Relaxed surfaces of Lu2O3 (Ia-3)

Miller indices refer to the conventional cell with roughly a = 10.4 Å. A slab's termination, or an adsorbate's site, needn't be the most stable one. Unless it was free, the lattice is the bulk crystal's, which may come from another functional.

A (111) slab with H2O added as an adsorbate (H2Lu48O73), relaxed in r2SCAN with the first 40 atoms held:
123
Lattice="14.6492 0 0 7.3246 12.6866 0 0 0 23.3034" pbc="T T F"
O 14.668 2.032 6.446
O 9.073 11.65 6.447
O 20.2 11.687 6.446
O 3.732 1.893 6.765
O 11.14 2.285 6.765
O 7.096 8.505 6.765
O 7.139 2.181 6.898
O 9.187 5.093 6.898
O 12.655 5.065 6.908
O 5.642 5.41 6.898
O 18.58 8.427 6.909
O 12.707 11.877 6.908
Lu -0.002 -0.001 7.185
Lu 9.167 2.937 7.265
Lu 5.282 3.276 7.265
Lu 7.518 6.471 7.264
Lu 11.339 0.19 7.353
Lu 1.817 2.768 7.353
Lu 8.811 9.725 7.353
Lu 7.222 0.076 7.496
Lu 13.059 3.038 7.48
Lu 10.968 6.216 7.496
Lu 3.778 6.391 7.496
Lu 20.134 9.791 7.481
Lu 10.749 12.541 7.48
Lu 14.326 6.165 7.714
Lu 16.792 9.325 7.714
Lu 12.823 9.88 7.714
O 16.264 7.148 7.783
O 12.705 7.711 7.783
O 14.972 10.511 7.784
O 9.273 0.723 8.081
O 3.312 4.291 8.081
O 9.382 7.669 8.081
O 15.002 4.162 8.239
O 10.751 10.297 8.239
O 18.19 10.911 8.239
O 12.944 0.918 8.517
O 1.646 1.015 8.517
O 7.378 10.751 8.517
O 5.628 3.151 9.373
O 9.053 3.291 9.361
O 7.23 6.226 9.367
O 6.982 0.062 9.617
O 11.104 6.028 9.61
O 3.887 6.606 9.611
O 12.684 3.45 9.74
O 14.364 6.4 9.839
O 16.577 9.227 9.843
O 19.969 9.249 9.752
O 11.284 12.666 9.77
O 13.011 9.726 9.856
Lu 8.947 1.169 10.22
Lu 3.878 4.372 10.181
Lu 9.183 7.148 10.19
Lu 16.437 7.063 10.19
Lu 14.958 10.713 10.203
Lu 12.558 7.574 10.287
Lu 7.314 4.228 10.39
Lu 14.633 4.229 10.397
Lu 10.984 10.565 10.411
Lu 18.309 10.573 10.396
Lu 10.762 4.062 10.543
Lu 2.079 0.864 10.6
Lu 5.462 1.305 10.611
Lu 12.849 1.391 10.602
Lu 5.728 7.299 10.606
Lu 7.005 10.441 10.581
O 20.025 11.888 10.932
O 14.95 2.109 10.999
O 16.642 5.014 11.04
O 8.958 11.402 10.972
O 10.691 8.453 11.089
O 16.635 11.881 11.061
O 10.782 1.876 11.214
O 3.543 2.442 11.193
O 7.664 8.396 11.187
O 7.403 2.239 11.428
O 5.548 5.154 11.425
O 8.962 5.307 11.394
O 16.311 7.52 12.284
O 14.571 10.398 12.284
O 13.024 7.34 12.38
O 11.269 4.27 12.568
O 14.345 4.391 12.565
O 18.407 10.239 12.566
O 11.214 10.843 12.578
O 5.263 0.786 12.724
O 5.353 7.739 12.716
O 13.075 1.229 12.894
O 6.992 10.627 13.02
O 1.911 0.763 13.056
Lu 9.14 11.269 13.097
Lu 19.824 11.826 13.068
Lu 14.905 2.345 13.151
Lu 16.302 5.382 13.219
Lu 3.677 2.223 13.306
Lu 7.413 8.39 13.303
Lu 11.217 8.558 13.347
Lu 16.507 11.403 13.329
Lu 17.934 8.28 13.43
Lu 7.164 2.005 13.539
Lu 11.037 2.186 13.454
Lu 9.327 5.183 13.504
Lu 5.473 5.521 13.531
Lu 14.612 8.53 13.5
Lu 13.143 11.439 13.459
Lu 12.7 5.454 13.593
O 10.738 0.084 13.899
O 9.039 3.067 13.911
O 2.011 3.414 13.893
O 5.466 3.364 13.903
O 7.48 6.281 13.902
O 9.26 9.259 13.897
O 18.139 6.182 14.037
O 14.87 12.647 14.042
O 10.878 6.536 14.093
O 16.386 9.457 14.335
O 12.903 9.491 14.359
O 14.687 6.424 14.557
O 12.555 3.434 14.765
H 14.898 6.455 15.494
H 12.635 3.312 15.714

A (111) slab with H2O added as an adsorbate (H2Lu48O73), relaxed in r2SCAN with the first 40 atoms held:
123
Lattice="14.6492 0 0 7.3246 12.6866 0 0 0 23.3034" pbc="T T F"
O 14.668 2.032 6.446
O 9.073 11.65 6.447
O 20.2 11.687 6.446
O 3.732 1.893 6.765
O 11.14 2.285 6.765
O 7.096 8.505 6.765
O 7.139 2.181 6.898
O 9.187 5.093 6.898
O 12.655 5.065 6.908
O 5.642 5.41 6.898
O 18.58 8.427 6.909
O 12.707 11.877 6.908
Lu -0.002 -0.001 7.185
Lu 9.167 2.937 7.265
Lu 5.282 3.276 7.265
Lu 7.518 6.471 7.264
Lu 11.339 0.19 7.353
Lu 1.817 2.768 7.353
Lu 8.811 9.725 7.353
Lu 7.222 0.076 7.496
Lu 13.059 3.038 7.48
Lu 10.968 6.216 7.496
Lu 3.778 6.391 7.496
Lu 20.134 9.791 7.481
Lu 10.749 12.541 7.48
Lu 14.326 6.165 7.714
Lu 16.792 9.325 7.714
Lu 12.823 9.88 7.714
O 16.264 7.148 7.783
O 12.705 7.711 7.783
O 14.972 10.511 7.784
O 9.273 0.723 8.081
O 3.312 4.291 8.081
O 9.382 7.669 8.081
O 15.002 4.162 8.239
O 10.751 10.297 8.239
O 18.19 10.911 8.239
O 12.944 0.918 8.517
O 1.646 1.015 8.517
O 7.378 10.751 8.517
O 5.636 3.157 9.373
O 9.082 3.298 9.372
O 7.241 6.221 9.374
O 6.978 0.06 9.615
O 11.104 6.015 9.618
O 3.89 6.608 9.613
O 12.674 3.444 9.755
O 14.354 6.395 9.84
O 16.584 9.232 9.841
O 19.974 9.255 9.756
O 13.009 9.74 9.846
O 11.288 12.67 9.758
Lu 8.916 1.155 10.193
Lu 3.87 4.379 10.188
Lu 9.187 7.144 10.191
Lu 16.437 7.062 10.207
Lu 12.554 7.599 10.247
Lu 14.961 10.701 10.216
Lu 7.318 4.226 10.395
Lu 14.645 4.23 10.403
Lu 10.984 10.57 10.403
Lu 18.31 10.573 10.401
Lu 2.092 0.854 10.591
Lu 5.458 1.307 10.61
Lu 12.861 1.397 10.591
Lu 10.772 4.069 10.595
Lu 5.73 7.3 10.61
Lu 7.008 10.441 10.587
O 14.942 2.071 10.98
O 16.627 5.013 11.037
O 8.96 11.399 10.966
O 16.641 11.886 11.05
O 20.036 11.911 10.961
O 10.681 8.468 11.056
O 10.756 1.846 11.19
O 3.544 2.44 11.187
O 7.669 8.394 11.188
O 7.401 2.235 11.425
O 5.558 5.152 11.424
O 8.995 5.291 11.418
O 13.01 7.418 12.323
O 16.348 7.538 12.28
O 14.587 10.388 12.288
O 14.306 4.322 12.56
O 18.429 10.234 12.564
O 11.218 10.844 12.567
O 5.263 0.78 12.72
O 11.313 4.164 12.698
O 5.372 7.737 12.718
O 1.928 0.752 13.034
O 13.025 1.31 13.009
O 6.996 10.631 13.02
Lu 14.954 2.316 13.116
Lu 9.146 11.267 13.093
Lu 19.827 11.821 13.088
Lu 10.872 2.066 13.315
Lu 3.677 2.231 13.305
Lu 16.268 5.415 13.287
Lu 7.424 8.384 13.307
Lu 11.22 8.593 13.321
Lu 16.483 11.354 13.322
Lu 17.953 8.271 13.445
Lu 7.125 1.98 13.537
Lu 9.331 5.174 13.528
Lu 5.477 5.516 13.534
Lu 12.757 5.604 13.49
Lu 13.156 11.414 13.455
Lu 14.64 8.459 13.605
O 10.713 0.03 13.896
O 8.999 3.04 13.907
O 2.008 3.404 13.878
O 5.459 3.36 13.904
O 7.494 6.277 13.91
O 9.263 9.27 13.899
O 18.161 6.175 14.03
O 10.867 6.561 14.014
O 14.87 12.634 14.043
O 14.717 6.44 14.432
O 12.898 9.486 14.365
O 16.415 9.457 14.35
H 14.144 5.559 15.291
O 13.398 4.77 15.549
H 12.993 4.986 16.392

A (111) slab with H2O added as an adsorbate (H2Lu48O73), relaxed in r2SCAN with the first 40 atoms held:
123
Lattice="14.6492 0 0 7.3246 12.6866 0 0 0 23.3034" pbc="T T F"
O 14.668 2.032 6.446
O 9.073 11.65 6.447
O 20.2 11.687 6.446
O 3.732 1.893 6.765
O 11.14 2.285 6.765
O 7.096 8.505 6.765
O 7.139 2.181 6.898
O 9.187 5.093 6.898
O 12.655 5.065 6.908
O 5.642 5.41 6.898
O 18.58 8.427 6.909
O 12.707 11.877 6.908
Lu -0.002 -0.001 7.185
Lu 9.167 2.937 7.265
Lu 5.282 3.276 7.265
Lu 7.518 6.471 7.264
Lu 11.339 0.19 7.353
Lu 1.817 2.768 7.353
Lu 8.811 9.725 7.353
Lu 7.222 0.076 7.496
Lu 13.059 3.038 7.48
Lu 10.968 6.216 7.496
Lu 3.778 6.391 7.496
Lu 20.134 9.791 7.481
Lu 10.749 12.541 7.48
Lu 14.326 6.165 7.714
Lu 16.792 9.325 7.714
Lu 12.823 9.88 7.714
O 16.264 7.148 7.783
O 12.705 7.711 7.783
O 14.972 10.511 7.784
O 9.273 0.723 8.081
O 3.312 4.291 8.081
O 9.382 7.669 8.081
O 15.002 4.162 8.239
O 10.751 10.297 8.239
O 18.19 10.911 8.239
O 12.944 0.918 8.517
O 1.646 1.015 8.517
O 7.378 10.751 8.517
O 5.639 3.163 9.376
O 9.085 3.305 9.374
O 7.243 6.22 9.376
O 6.977 0.062 9.615
O 11.102 6.016 9.615
O 3.888 6.608 9.615
O 12.675 3.447 9.758
O 14.35 6.389 9.843
O 16.581 9.229 9.841
O 19.974 9.253 9.755
O 13.008 9.748 9.842
O 11.289 12.675 9.759
Lu 8.915 1.158 10.19
Lu 3.871 4.385 10.189
Lu 9.186 7.146 10.192
Lu 16.433 7.06 10.211
Lu 12.546 7.607 10.216
Lu 14.962 10.702 10.217
Lu 7.325 4.229 10.402
Lu 14.652 4.21 10.408
Lu 10.982 10.577 10.403
Lu 18.31 10.571 10.399
Lu 2.087 0.86 10.594
Lu 5.459 1.312 10.607
Lu 12.861 1.393 10.59
Lu 10.78 4.073 10.608
Lu 5.731 7.301 10.611
Lu 7.008 10.442 10.586
O 14.935 2.058 10.969
O 16.625 5.012 11.05
O 8.959 11.404 10.97
O 16.643 11.888 11.048
O 20.033 11.904 10.956
O 10.679 8.472 11.051
O 10.748 1.853 11.183
O 3.543 2.45 11.191
O 7.668 8.395 11.188
O 7.403 2.237 11.427
O 5.559 5.156 11.429
O 9.009 5.295 11.428
O 13.006 7.44 12.286
O 16.354 7.539 12.285
O 14.592 10.39 12.288
O 14.316 4.289 12.578
O 18.427 10.233 12.563
O 11.219 10.85 12.567
O 5.265 0.788 12.722
O 11.341 4.165 12.72
O 5.376 7.737 12.723
O 1.939 0.764 13.028
O 13.008 1.297 12.971
O 7 10.636 13.022
Lu 9.147 11.274 13.097
Lu 19.825 11.817 13.085
Lu 14.929 2.278 13.153
Lu 10.866 2.062 13.299
Lu 3.689 2.236 13.3
Lu 16.245 5.436 13.301
Lu 7.427 8.385 13.307
Lu 11.222 8.603 13.323
Lu 16.485 11.353 13.323
Lu 12.835 5.685 13.444
Lu 17.959 8.272 13.45
Lu 7.131 1.987 13.538
Lu 9.368 5.183 13.538
Lu 5.483 5.524 13.539
Lu 13.16 11.417 13.451
Lu 14.649 8.458 13.62
O 10.713 0.029 13.898
O 9.006 3.051 13.906
O 5.465 3.366 13.906
O 7.511 6.28 13.907
O 9.267 9.271 13.895
O 2.034 3.422 13.961
O 18.159 6.178 14.039
O 10.924 6.562 14.042
O 14.874 12.639 14.039
O 14.636 6.418 14.361
O 12.899 9.492 14.359
O 16.42 9.456 14.359
H 15.741 3.053 15.272
O 14.909 2.547 15.54
H 14.446 3.064 16.2

A (111) slab with H2O added as an adsorbate (H2Lu48O73), relaxed in r2SCAN with the first 40 atoms held:
123
Lattice="14.6492 0 0 7.3246 12.6866 0 0 0 23.3034" pbc="T T F"
O 14.668 2.032 6.446
O 9.073 11.65 6.447
O 20.2 11.687 6.446
O 3.732 1.893 6.765
O 11.14 2.285 6.765
O 7.096 8.505 6.765
O 7.139 2.181 6.898
O 9.187 5.093 6.898
O 12.655 5.065 6.908
O 5.642 5.41 6.898
O 18.58 8.427 6.909
O 12.707 11.877 6.908
Lu -0.002 -0.001 7.185
Lu 9.167 2.937 7.265
Lu 5.282 3.276 7.265
Lu 7.518 6.471 7.264
Lu 11.339 0.19 7.353
Lu 1.817 2.768 7.353
Lu 8.811 9.725 7.353
Lu 7.222 0.076 7.496
Lu 13.059 3.038 7.48
Lu 10.968 6.216 7.496
Lu 3.778 6.391 7.496
Lu 20.134 9.791 7.481
Lu 10.749 12.541 7.48
Lu 14.326 6.165 7.714
Lu 16.792 9.325 7.714
Lu 12.823 9.88 7.714
O 16.264 7.148 7.783
O 12.705 7.711 7.783
O 14.972 10.511 7.784
O 9.273 0.723 8.081
O 3.312 4.291 8.081
O 9.382 7.669 8.081
O 15.002 4.162 8.239
O 10.751 10.297 8.239
O 18.19 10.911 8.239
O 12.944 0.918 8.517
O 1.646 1.015 8.517
O 7.378 10.751 8.517
O 5.641 3.162 9.375
O 9.089 3.302 9.375
O 7.243 6.22 9.375
O 6.98 0.064 9.616
O 11.102 6.015 9.615
O 3.885 6.607 9.616
O 12.672 3.446 9.753
O 14.35 6.394 9.841
O 16.583 9.229 9.843
O 19.975 9.255 9.755
O 13.01 9.746 9.842
O 11.295 12.671 9.757
Lu 8.917 1.157 10.191
Lu 3.865 4.372 10.198
Lu 9.186 7.146 10.192
Lu 16.437 7.058 10.218
Lu 12.545 7.609 10.217
Lu 14.962 10.704 10.219
Lu 7.323 4.228 10.399
Lu 14.645 4.229 10.398
Lu 10.985 10.575 10.404
Lu 18.31 10.569 10.402
Lu 2.105 0.857 10.594
Lu 5.456 1.317 10.612
Lu 12.857 1.395 10.581
Lu 10.778 4.074 10.61
Lu 5.728 7.298 10.608
Lu 7.011 10.441 10.587
O 14.937 2.067 10.951
O 8.964 11.391 10.964
O 16.646 11.887 11.049
O 20.036 11.911 10.963
O 16.619 5.008 11.057
O 10.679 8.472 11.05
O 10.758 1.849 11.189
O 3.545 2.44 11.196
O 7.666 8.393 11.187
O 7.408 2.238 11.427
O 5.559 5.154 11.423
O 9.008 5.295 11.428
O 13.003 7.441 12.286
O 16.354 7.533 12.29
O 14.591 10.394 12.29
O 14.299 4.296 12.563
O 18.431 10.227 12.566
O 11.223 10.851 12.569
O 5.274 0.786 12.725
O 11.337 4.166 12.721
O 5.372 7.73 12.723
O 1.919 0.754 12.98
O 13.032 1.308 13.021
O 6.999 10.632 13.022
Lu 14.958 2.284 13.077
Lu 9.149 11.271 13.093
Lu 19.828 11.815 13.089
Lu 10.872 2.065 13.307
Lu 16.23 5.418 13.324
Lu 7.426 8.383 13.306
Lu 11.222 8.604 13.323
Lu 16.488 11.35 13.323
Lu 3.712 2.19 13.363
Lu 12.829 5.689 13.449
Lu 7.143 1.986 13.537
Lu 9.367 5.183 13.539
Lu 5.485 5.521 13.531
Lu 17.957 8.261 13.453
Lu 13.161 11.417 13.462
Lu 14.649 8.458 13.618
O 10.717 0.029 13.894
O 9.013 3.049 13.913
O 5.48 3.369 13.906
O 7.51 6.278 13.908
O 9.265 9.267 13.891
O 16.602 3.389 13.981
O 18.155 6.158 14.046
O 10.917 6.564 14.04
O 14.881 12.638 14.042
O 14.629 6.423 14.359
O 12.9 9.489 14.36
O 16.422 9.453 14.359
H 2.557 2.65 15.376
O 3.186 1.941 15.713
H 3.781 2.373 16.333

A (111) slab with H2O added as an adsorbate (H2Lu48O73), relaxed in r2SCAN with the first 40 atoms held:
123
Lattice="14.6492 0 0 7.3246 12.6866 0 0 0 23.3034" pbc="T T F"
O 14.668 2.032 6.446
O 9.073 11.65 6.447
O 20.2 11.687 6.446
O 3.732 1.893 6.765
O 11.14 2.285 6.765
O 7.096 8.505 6.765
O 7.139 2.181 6.898
O 9.187 5.093 6.898
O 12.655 5.065 6.908
O 5.642 5.41 6.898
O 18.58 8.427 6.909
O 12.707 11.877 6.908
Lu -0.002 -0.001 7.185
Lu 9.167 2.937 7.265
Lu 5.282 3.276 7.265
Lu 7.518 6.471 7.264
Lu 11.339 0.19 7.353
Lu 1.817 2.768 7.353
Lu 8.811 9.725 7.353
Lu 7.222 0.076 7.496
Lu 13.059 3.038 7.48
Lu 10.968 6.216 7.496
Lu 3.778 6.391 7.496
Lu 20.134 9.791 7.481
Lu 10.749 12.541 7.48
Lu 14.326 6.165 7.714
Lu 16.792 9.325 7.714
Lu 12.823 9.88 7.714
O 16.264 7.148 7.783
O 12.705 7.711 7.783
O 14.972 10.511 7.784
O 9.273 0.723 8.081
O 3.312 4.291 8.081
O 9.382 7.669 8.081
O 15.002 4.162 8.239
O 10.751 10.297 8.239
O 18.19 10.911 8.239
O 12.944 0.918 8.517
O 1.646 1.015 8.517
O 7.378 10.751 8.517
O 5.629 3.151 9.374
O 9.056 3.291 9.363
O 7.232 6.225 9.368
O 6.981 0.063 9.618
O 11.105 6.028 9.611
O 3.888 6.606 9.611
O 12.684 3.449 9.741
O 14.364 6.401 9.839
O 16.576 9.228 9.842
O 19.969 9.247 9.751
O 11.281 12.667 9.773
O 13.01 9.727 9.857
Lu 8.946 1.169 10.22
Lu 3.879 4.372 10.18
Lu 9.185 7.147 10.19
Lu 16.437 7.063 10.189
Lu 14.958 10.713 10.202
Lu 12.558 7.575 10.284
Lu 7.315 4.227 10.389
Lu 14.636 4.226 10.394
Lu 10.982 10.568 10.412
Lu 18.309 10.571 10.394
Lu 10.764 4.061 10.548
Lu 2.071 0.868 10.604
Lu 5.459 1.305 10.614
Lu 12.852 1.389 10.6
Lu 5.729 7.298 10.606
Lu 7.006 10.439 10.58
O 20.025 11.883 10.928
O 14.945 2.112 11.009
O 16.645 5.016 11.038
O 8.956 11.405 10.974
O 10.692 8.452 11.091
O 16.636 11.882 11.061
O 10.782 1.876 11.216
O 3.54 2.442 11.196
O 7.665 8.394 11.187
O 7.404 2.24 11.429
O 5.55 5.154 11.424
O 8.965 5.305 11.396
O 16.311 7.522 12.284
O 14.569 10.4 12.283
O 13.025 7.34 12.379
O 11.274 4.263 12.578
O 14.347 4.403 12.554
O 18.405 10.237 12.564
O 11.213 10.843 12.58
O 5.261 0.786 12.727
O 5.354 7.739 12.717
O 13.069 1.218 12.88
O 6.992 10.623 13.02
O 1.901 0.765 13.067
Lu 9.138 11.272 13.1
Lu 19.825 11.82 13.064
Lu 14.88 2.363 13.172
Lu 16.302 5.386 13.216
Lu 3.667 2.221 13.309
Lu 7.414 8.389 13.302
Lu 11.216 8.557 13.347
Lu 16.507 11.405 13.328
Lu 11.048 2.18 13.445
Lu 17.935 8.28 13.43
Lu 7.164 2.005 13.54
Lu 9.328 5.18 13.506
Lu 5.473 5.518 13.531
Lu 14.613 8.532 13.498
Lu 13.142 11.44 13.46
Lu 12.71 5.46 13.586
O 10.74 0.083 13.898
O 9.047 3.063 13.913
O 2.004 3.418 13.892
O 5.464 3.362 13.903
O 7.481 6.278 13.901
O 9.261 9.258 13.899
O 18.139 6.182 14.035
O 14.869 12.647 14.042
O 10.883 6.53 14.097
O 16.386 9.459 14.333
O 12.903 9.49 14.358
O 14.688 6.426 14.557
O 12.68 3.388 14.726
H 14.892 6.453 15.496
H 12.738 3.282 15.678

A (111) slab with NH3 added as an adsorbate (H3Lu48NO72), relaxed in r2SCAN with the first 40 atoms held:
124
Lattice="14.6492 0 0 7.3246 12.6866 0 0 0 23.3034" pbc="T T F"
O 14.668 2.032 6.446
O 9.073 11.65 6.447
O 20.2 11.687 6.446
O 3.732 1.893 6.765
O 11.14 2.285 6.765
O 7.096 8.505 6.765
O 7.139 2.181 6.898
O 9.187 5.093 6.898
O 12.655 5.065 6.908
O 5.642 5.41 6.898
O 18.58 8.427 6.909
O 12.707 11.877 6.908
Lu -0.002 -0.001 7.185
Lu 9.167 2.937 7.265
Lu 5.282 3.276 7.265
Lu 7.518 6.471 7.264
Lu 11.339 0.19 7.353
Lu 1.817 2.768 7.353
Lu 8.811 9.725 7.353
Lu 7.222 0.076 7.496
Lu 13.059 3.038 7.48
Lu 10.968 6.216 7.496
Lu 3.778 6.391 7.496
Lu 20.134 9.791 7.481
Lu 10.749 12.541 7.48
Lu 14.326 6.165 7.714
Lu 16.792 9.325 7.714
Lu 12.823 9.88 7.714
O 16.264 7.148 7.783
O 12.705 7.711 7.783
O 14.972 10.511 7.784
O 9.273 0.723 8.081
O 3.312 4.291 8.081
O 9.382 7.669 8.081
O 15.002 4.162 8.239
O 10.751 10.297 8.239
O 18.19 10.911 8.239
O 12.944 0.918 8.517
O 1.646 1.015 8.517
O 7.378 10.751 8.517
O 5.639 3.164 9.375
O 9.085 3.306 9.373
O 7.242 6.221 9.377
O 6.977 0.061 9.614
O 11.101 6.016 9.615
O 3.888 6.609 9.615
O 12.677 3.447 9.759
O 14.349 6.391 9.843
O 16.581 9.231 9.84
O 19.974 9.252 9.755
O 13.007 9.749 9.842
O 11.288 12.673 9.756
Lu 8.915 1.159 10.189
Lu 3.868 4.384 10.19
Lu 9.186 7.145 10.192
Lu 16.431 7.061 10.211
Lu 12.546 7.609 10.215
Lu 14.963 10.703 10.218
Lu 7.323 4.229 10.401
Lu 14.655 4.207 10.411
Lu 10.981 10.578 10.402
Lu 18.309 10.572 10.398
Lu 2.082 0.863 10.591
Lu 5.458 1.311 10.605
Lu 12.87 1.396 10.596
Lu 10.78 4.072 10.607
Lu 5.729 7.3 10.611
Lu 7.007 10.441 10.584
O 14.941 2.061 10.978
O 16.624 5.017 11.046
O 8.957 11.408 10.97
O 16.643 11.89 11.05
O 20.035 11.902 10.951
O 10.677 8.473 11.051
O 10.749 1.853 11.18
O 3.542 2.443 11.184
O 7.668 8.396 11.189
O 7.404 2.238 11.426
O 5.557 5.155 11.43
O 9.008 5.295 11.428
O 13.005 7.448 12.286
O 16.351 7.544 12.285
O 14.593 10.39 12.289
O 14.307 4.297 12.577
O 18.424 10.235 12.562
O 11.218 10.848 12.567
O 5.27 0.786 12.716
O 11.337 4.165 12.721
O 5.375 7.736 12.723
O 13.005 1.295 12.962
O 6.996 10.635 13.028
O 1.938 0.755 13.068
Lu 9.146 11.271 13.094
Lu 19.826 11.821 13.078
Lu 14.945 2.299 13.182
Lu 10.869 2.06 13.293
Lu 3.685 2.239 13.297
Lu 16.245 5.433 13.302
Lu 7.426 8.383 13.307
Lu 11.22 8.605 13.323
Lu 16.487 11.354 13.325
Lu 12.832 5.692 13.437
Lu 17.958 8.272 13.447
Lu 13.161 11.419 13.448
Lu 7.131 1.986 13.536
Lu 9.366 5.181 13.537
Lu 5.48 5.521 13.54
Lu 14.648 8.459 13.622
O 10.716 0.028 13.907
O 9.006 3.049 13.909
O 2.037 3.425 13.904
O 5.466 3.362 13.912
O 7.508 6.278 13.91
O 9.265 9.272 13.904
O 18.159 6.183 14.045
O 10.919 6.563 14.042
O 14.874 12.638 14.044
O 14.628 6.418 14.367
O 12.898 9.494 14.361
O 16.42 9.457 14.363
N 14.612 2.542 15.669
H 15.488 3.065 15.71
H 13.897 3.126 16.088
H 14.708 1.735 16.274

A (111) slab with NH3 added as an adsorbate (H3Lu48NO72), relaxed in r2SCAN with the first 40 atoms held:
124
Lattice="14.6492 0 0 7.3246 12.6866 0 0 0 23.3034" pbc="T T F"
O 14.668 2.032 6.446
O 9.073 11.65 6.447
O 20.2 11.687 6.446
O 3.732 1.893 6.765
O 11.14 2.285 6.765
O 7.096 8.505 6.765
O 7.139 2.181 6.898
O 9.187 5.093 6.898
O 12.655 5.065 6.908
O 5.642 5.41 6.898
O 18.58 8.427 6.909
O 12.707 11.877 6.908
Lu -0.002 -0.001 7.185
Lu 9.167 2.937 7.265
Lu 5.282 3.276 7.265
Lu 7.518 6.471 7.264
Lu 11.339 0.19 7.353
Lu 1.817 2.768 7.353
Lu 8.811 9.725 7.353
Lu 7.222 0.076 7.496
Lu 13.059 3.038 7.48
Lu 10.968 6.216 7.496
Lu 3.778 6.391 7.496
Lu 20.134 9.791 7.481
Lu 10.749 12.541 7.48
Lu 14.326 6.165 7.714
Lu 16.792 9.325 7.714
Lu 12.823 9.88 7.714
O 16.264 7.148 7.783
O 12.705 7.711 7.783
O 14.972 10.511 7.784
O 9.273 0.723 8.081
O 3.312 4.291 8.081
O 9.382 7.669 8.081
O 15.002 4.162 8.239
O 10.751 10.297 8.239
O 18.19 10.911 8.239
O 12.944 0.918 8.517
O 1.646 1.015 8.517
O 7.378 10.751 8.517
O 5.646 3.19 9.373
O 9.102 3.314 9.368
O 7.232 6.228 9.38
O 6.992 0.067 9.614
O 11.1 6.019 9.615
O 3.893 6.588 9.626
O 11.293 12.668 9.744
O 12.674 3.451 9.754
O 14.352 6.397 9.842
O 19.971 9.249 9.76
O 13.009 9.741 9.841
O 16.574 9.236 9.852
Lu 8.931 1.155 10.183
Lu 3.848 4.338 10.22
Lu 16.439 7.063 10.223
Lu 9.19 7.156 10.192
Lu 12.546 7.612 10.214
Lu 14.938 10.711 10.279
Lu 7.341 4.231 10.386
Lu 14.647 4.235 10.399
Lu 10.996 10.58 10.403
Lu 18.297 10.572 10.405
Lu 2.096 0.852 10.58
Lu 5.458 1.329 10.574
Lu 12.862 1.397 10.581
Lu 10.785 4.081 10.61
Lu 5.725 7.301 10.59
Lu 7.008 10.447 10.586
O 14.935 2.077 10.951
O 10.677 8.476 11.047
O 8.963 11.379 10.965
O 20.034 11.912 10.966
O 16.617 5.014 11.06
O 16.649 11.896 11.06
O 10.768 1.858 11.189
O 3.538 2.391 11.217
O 7.659 8.396 11.19
O 7.46 2.27 11.414
O 9.007 5.309 11.432
O 5.558 5.103 11.478
O 13.003 7.457 12.285
O 16.362 7.537 12.294
O 14.563 10.45 12.347
O 5.404 0.891 12.635
O 14.308 4.308 12.573
O 18.427 10.225 12.57
O 11.222 10.868 12.557
O 11.341 4.183 12.72
O 5.368 7.714 12.723
O 1.855 0.72 12.965
O 13.034 1.314 13.024
O 6.992 10.621 13.031
Lu 14.962 2.311 13.078
Lu 9.157 11.251 13.096
Lu 19.817 11.819 13.09
Lu 10.894 2.074 13.306
Lu 16.252 5.404 13.337
Lu 7.437 8.403 13.305
Lu 11.234 8.61 13.32
Lu 16.448 11.356 13.329
Lu 3.601 1.921 13.462
Lu 7.211 1.929 13.503
Lu 9.382 5.194 13.537
Lu 5.473 5.65 13.511
Lu 12.845 5.707 13.453
Lu 17.927 8.289 13.468
Lu 14.621 8.508 13.614
Lu 13.008 11.536 13.652
O 10.705 0.041 13.878
O 9.027 3.06 13.923
O 2.043 3.348 13.888
O 7.502 6.291 13.928
O 9.269 9.257 13.895
O 10.924 6.572 14.043
O 18.162 6.192 14.09
O 14.894 12.668 14.098
O 5.492 3.351 14.229
O 14.643 6.438 14.348
O 12.87 9.493 14.38
O 16.41 9.467 14.376
N 4.213 0.268 15.066
H 5.362 3.402 15.184
H 4.897 0.626 15.737
H 10.854 12.528 15.69
